Relaxed surfaces of SrIr3B2 (P6/mmm)

Miller indices refer to the conventional cell with roughly a = 5.7 Å, c = 3.0 Å. A slab's termination, or an adsorbate's site, needn't be the most stable one. Unless it was free, the lattice is the bulk crystal's, which may come from another functional.

A (10-11) slab (12 B, 18 Ir and 6 Sr atoms), relaxed in RPBE:
36
Lattice="6.4666 0 0 1.3585 10.2973 0 0 0 23.0399" pbc="T T F"
Ir 3.392 8.12 8.126
Sr 1.011 0.805 8.313
B 1.597 3.995 8.281
Sr 5.304 5.578 8.294
B 5.266 8.937 8.256
Ir 2.107 5.821 8.969
Ir 7.141 8.44 9.046
Ir 4.424 0.624 9.123
Ir 3.308 3.145 9.078
B 5.313 2.534 9.693
B 2.63 7.822 9.959
Ir 0.671 3.533 10.123
Ir 4.679 8.735 10.462
B 2.751 4.584 10.563
B 6.637 9.697 10.68
Ir 4.7 3.93 11.424
Sr 2.717 1.348 11.52
Ir 5.95 1.348 11.52
Ir 3.396 6.496 11.52
Sr 6.63 6.496 11.52
Ir 2.093 9.063 11.616
B 6.623 3.296 12.36
B 4.042 8.409 12.477
Ir 2.114 4.258 12.578
Ir 6.122 9.46 12.917
B 4.163 5.171 13.081
B 0.121 0.161 13.347
Ir 1.01 2.072 13.917
Ir 6.118 4.553 13.994
Ir 3.485 9.847 13.961
Ir 4.685 7.172 14.071
Sr 4.423 1.891 14.727
Sr 1.489 7.415 14.746
B 1.527 4.056 14.784
B 5.196 8.998 14.759
Ir 3.401 4.872 14.913

A (10-11) slab with H added as an adsorbate (12 B, 1 H, 18 Ir and 6 Sr atoms), relaxed in RPBE with the first 21 atoms held:
37
Lattice="6.4666 0 0 1.3585 10.2973 0 0 0 23.0399" pbc="T T F"
Ir 3.392 8.12 6.876
B 1.597 3.995 7.031
Sr 5.304 5.578 7.044
B 5.266 8.937 7.006
Sr 1.011 0.805 7.063
Ir 2.107 5.821 7.719
Ir 3.308 3.145 7.828
Ir 7.141 8.44 7.796
Ir 4.424 0.624 7.873
B 5.313 2.534 8.443
B 2.63 7.822 8.709
Ir 0.671 3.533 8.873
Ir 4.679 8.735 9.212
B 2.751 4.584 9.313
B 6.637 9.697 9.43
Ir 4.7 3.93 10.174
Sr 2.717 1.348 10.27
Ir 5.95 1.348 10.27
Ir 3.396 6.496 10.27
Sr 6.63 6.496 10.27
Ir 2.093 9.063 10.366
B 6.611 3.313 11.086
B 4.037 8.401 11.215
Ir 2.109 4.258 11.331
Ir 6.109 9.452 11.665
B 4.161 5.164 11.833
B 0.121 0.172 12.046
Ir 1.016 2.065 12.702
Ir 6.124 4.542 12.733
Ir 3.463 9.838 12.749
Ir 4.662 7.172 12.817
Sr 4.436 1.899 13.452
B 1.535 4.088 13.543
Sr 1.464 7.399 13.511
B 5.229 8.974 13.495
Ir 3.412 4.885 13.673
H 1.997 1.018 13.822

A (10-11) slab with H added as an adsorbate (12 B, 1 H, 18 Ir and 6 Sr atoms), relaxed in RPBE with the first 21 atoms held:
37
Lattice="6.4666 0 0 1.3585 10.2973 0 0 0 23.0399" pbc="T T F"
Ir 3.392 8.12 6.876
B 1.597 3.995 7.031
Sr 5.304 5.578 7.044
B 5.266 8.937 7.006
Sr 1.011 0.805 7.063
Ir 2.107 5.821 7.719
Ir 3.308 3.145 7.828
Ir 7.141 8.44 7.796
Ir 4.424 0.624 7.873
B 5.313 2.534 8.443
B 2.63 7.822 8.709
Ir 0.671 3.533 8.873
Ir 4.679 8.735 9.212
B 2.751 4.584 9.313
B 6.637 9.697 9.43
Ir 4.7 3.93 10.174
Sr 2.717 1.348 10.27
Ir 5.95 1.348 10.27
Ir 3.396 6.496 10.27
Sr 6.63 6.496 10.27
Ir 2.093 9.063 10.366
B 6.616 3.27 11.116
B 4.046 8.411 11.22
Ir 2.09 4.26 11.341
Ir 6.124 9.455 11.666
B 4.145 5.16 11.819
B 0.127 0.155 12.094
Ir 1.024 2.054 12.674
Ir 3.48 9.825 12.719
Ir 6.104 4.536 12.791
Ir 4.683 7.171 12.793
Sr 4.438 1.824 13.494
B 1.526 4.058 13.532
Sr 1.497 7.38 13.494
B 5.202 8.993 13.511
Ir 3.427 4.824 13.668
H 5.123 4.532 14.311

A (10-11) slab with H added as an adsorbate (12 B, 1 H, 18 Ir and 6 Sr atoms), relaxed in RPBE with the first 21 atoms held:
37
Lattice="6.4666 0 0 1.3585 10.2973 0 0 0 23.0399" pbc="T T F"
Ir 3.392 8.12 6.876
B 1.597 3.995 7.031
Sr 5.304 5.578 7.044
B 5.266 8.937 7.006
Sr 1.011 0.805 7.063
Ir 2.107 5.821 7.719
Ir 3.308 3.145 7.828
Ir 7.141 8.44 7.796
Ir 4.424 0.624 7.873
B 5.313 2.534 8.443
B 2.63 7.822 8.709
Ir 0.671 3.533 8.873
Ir 4.679 8.735 9.212
B 2.751 4.584 9.313
B 6.637 9.697 9.43
Ir 4.7 3.93 10.174
Sr 2.717 1.348 10.27
Ir 5.95 1.348 10.27
Ir 3.396 6.496 10.27
Sr 6.63 6.496 10.27
Ir 2.093 9.063 10.366
B 6.642 3.283 11.116
B 4.053 8.421 11.23
Ir 2.112 4.258 11.327
Ir 6.107 9.453 11.661
B 4.22 5.214 11.816
B 0.1 0.129 12.156
Ir 1.019 2.04 12.677
Ir 3.512 9.855 12.711
Ir 6.121 4.521 12.765
Ir 4.664 7.225 12.84
Sr 4.439 1.854 13.529
B 1.572 4.039 13.508
Sr 1.456 7.479 13.538
Ir 3.439 4.913 13.627
B 5.31 9.061 13.684
H 5.803 9.296 14.793
